Crystal record: Ba2VInAl2S8 (P-42m)

Ba2VInAl2S8 was built from SrGaAlS4 (P4/nbm; itself a constructed crystal) by replacing Ga by V, then replacing 50% of the V by In in an ordered pattern, then replacing Sr by Ba.

We optimised the atoms and lattice with plane-wave HSE06 in our DFT code, keeping the symmetry. For comparison we relaxed it with r2SCAN (our DFT code) and the machine-learned potential PET-OMat-S.

Computing times, on virtual CPUs of a shared AMD EPYC server
Method | k-points | One run
HSE06 (our DFT code) | 3×3×3 | 2.1 min on 2 CPUs
r2SCAN (our DFT code) | 4×4×4 | 2.8 min on 1 CPU
MS0 (VASP) | 4×4×4 | not given
r2SCAN+rVV10 (our DFT code) | 4×4×4 | 45 s on 2 CPUs
B1WC (VASP) | 2×2×3 | not given
PET-OMat-S | n/a | under 1 s on 1 CPU
One run is the wall time to compute the 14-atom cell from scratch, at fixed geometry with those k-points, plus any analysis of its bands, orbitals and charges, which differs between methods. Semilocal runs correct the energies, forces and stresses of HSE06 (our DFT code) for a coarse k-mesh, and a single run's time leaves them out.

The formation energy's elemental references include the S8 molecule. The HSE06 k-mesh is coarse, which can put its gap about 0.05 eV off. Bulk Ba2VInAl2S8 was computed with parallel spins. At its relaxed geometry under PBEsol, the lower of two antiparallel starts ends within 15 meV per magnetic atom, so the true order is left open.

Tetragonal, P-42m (No. 111), with a = 7.843 Å, c = 6.186 Å
Al 1a (0, 0, 0), 1d (1/2, 1/2, 0)
S 4n (0.346, 0.654, 0.241), 4n (0.161, 0.161, 0.225)
In 1c (0, 0, 1/2)
V 1b (1/2, 1/2, 1/2)
Ba 2e (0, 1/2, 0)

Property | Method and value
Band gap (eV) | HSE06 gives 2.72, r2SCAN gives 1.13
Formation energy (eV/atom) | HSE06 gives −1.542, r2SCAN gives −1.576, PET-OMat-S gives −1.290
Spin moment per atom (μB) | HSE06 gives 0.14, r2SCAN gives 0.14
Volume per atom (Å³) | HSE06 gives 27.18, r2SCAN gives 27.13, PET-OMat-S gives 27.82

LDA in the program GPAW disagrees on the band gap, giving 0.08 eV. Local-orbital LDA in the program SIESTA disagrees on the band gap, giving 0.10 eV. PBEsol+DMFT in the program w2dynamics has no result, as its Monte Carlo chains stayed in different states.

At 0 K, PBEsol in our DFT code finds no imaginary vibration at the zone centre.